Relaxed crystal structures

UTc2 (Cmcm), relaxed in r2SCAN:
{"group": "Cmcm", "cell": {"a": 5.883, "b": 8.282, "c": 8.741}, "sites": [["U", "8f", 0, 0.3313, 0.0682], ["Tc", "4a", 0, 0, 0], ["Tc", "4c", 0, 0.8202, 0.25], ["Tc", "8g", 0.2457, 0.5783, 0.25]]}

WFeSi (Cmcm), relaxed in r2SCAN:
{"group": "Cmcm", "cell": {"a": 4.64, "b": 8.149, "c": 7.802}, "sites": [["W", "8f", 0, 0.3308, 0.0643], ["Si", "4a", 0, 0, 0], ["Si", "4c", 0, 0.8188, 0.25], ["Fe", "8g", 0.2483, 0.5768, 0.25]]}

W2Co3Si (Cmcm), relaxed in r2SCAN:
{"group": "Cmcm", "cell": {"a": 4.725, "b": 7.894, "c": 7.65}, "sites": [["W", "8f", 0, 0.3347, 0.0638], ["Co", "4a", 0, 0, 0], ["Si", "4c", 0, 0.8368, 0.25], ["Co", "8g", 0.2462, 0.5912, 0.25]]}

W2TcCo2Si (Cmcm), relaxed in r2SCAN:
{"group": "Cmcm", "cell": {"a": 4.766, "b": 8.11, "c": 7.919}, "sites": [["W", "8f", 0, 0.3304, 0.0716], ["Tc", "4a", 0, 0, 0], ["Si", "4c", 0, 0.8229, 0.25], ["Co", "8g", 0.241, 0.5871, 0.25]]}

WCrSi (Cmcm), relaxed in r2SCAN:
{"group": "Cmcm", "cell": {"a": 4.659, "b": 8.339, "c": 7.914}, "sites": [["W", "8f", 0, 0.3316, 0.061], ["Si", "4a", 0, 0, 0], ["Si", "4c", 0, 0.8241, 0.25], ["Cr", "8g", 0.246, 0.5779, 0.25]]}

WCrSi (Cmcm), no spin, relaxed in r2SCAN:
{"group": "Cmcm", "cell": {"a": 4.644, "b": 8.319, "c": 7.886}, "sites": [["W", "8f", 0, 0.3322, 0.0612], ["Si", "4a", 0, 0, 0], ["Si", "4c", 0, 0.8241, 0.25], ["Cr", "8g", 0.2451, 0.578, 0.25]]}

W2Co2SiP (Cmcm), relaxed in r2SCAN:
{"group": "Cmcm", "cell": {"a": 4.686, "b": 7.899, "c": 7.631}, "sites": [["W", "8f", 0, 0.3316, 0.0633], ["Si", "4a", 0, 0, 0], ["P", "4c", 0, 0.8099, 0.25], ["Co", "8g", 0.2496, 0.574, 0.25]]}

Tc4CH (Cmcm), relaxed in r2SCAN:
{"group": "Cmcm", "cell": {"a": 5.642, "b": 8.149, "c": 5.79}, "sites": [["Tc", "8f", 0, 0.2532, -0.0307], ["C", "4a", 0, 0, 0], ["H", "4c", 0, 0.3624, 0.25], ["Tc", "8g", 0.2418, 0.5049, 0.25]]}

W2Co3Be (Cmcm), relaxed in r2SCAN:
{"group": "Cmcm", "cell": {"a": 4.645, "b": 8.041, "c": 7.56}, "sites": [["W", "8f", 0, 0.3319, 0.0637], ["Co", "4a", 0, 0, 0], ["Be", "4c", 0, 0.8307, 0.25], ["Co", "8g", 0.2441, 0.5856, 0.25]]}

W2Co3Be (Cmcm), no spin, relaxed in r2SCAN:
{"group": "Cmcm", "cell": {"a": 4.649, "b": 7.741, "c": 7.548}, "sites": [["W", "8f", 0, 0.3336, 0.0618], ["Co", "4a", 0, 0, 0], ["Be", "4c", 0, 0.8419, 0.25], ["Co", "8g", 0.2451, 0.5949, 0.25]]}

W2Co2NiSi (Cmcm), relaxed in r2SCAN:
{"group": "Cmcm", "cell": {"a": 4.683, "b": 7.989, "c": 7.737}, "sites": [["W", "8f", 0, 0.3344, 0.0648], ["Ni", "4a", 0, 0, 0], ["Si", "4c", 0, 0.8391, 0.25], ["Co", "8g", 0.2426, 0.5921, 0.25]]}

WCoSi (Imma), relaxed in r2SCAN:
{"group": "Imma", "cell": {"a": 4.699, "b": 4.732, "c": 6.459}, "sites": [["W", "4e", 0, 0.25, 0.6257], ["Si", "4a", 0, 0, 0], ["Co", "4c", 0.25, 0.25, 0.25]]}

WCoSi (Ama2), relaxed in r2SCAN:
{"group": "Ama2", "cell": {"a": 7.558, "b": 8.128, "c": 4.68}, "sites": [["W", "8c", 0.0647, 0.3348, 0], ["Si", "4a", 0, 0, 0.0179], ["Si", "4b", 0.25, 0.5955, 0.2225], ["Co", "4b", 0.25, 0.8401, 0.9824], ["Co", "4b", 0.25, 0.5892, 0.7395]]}
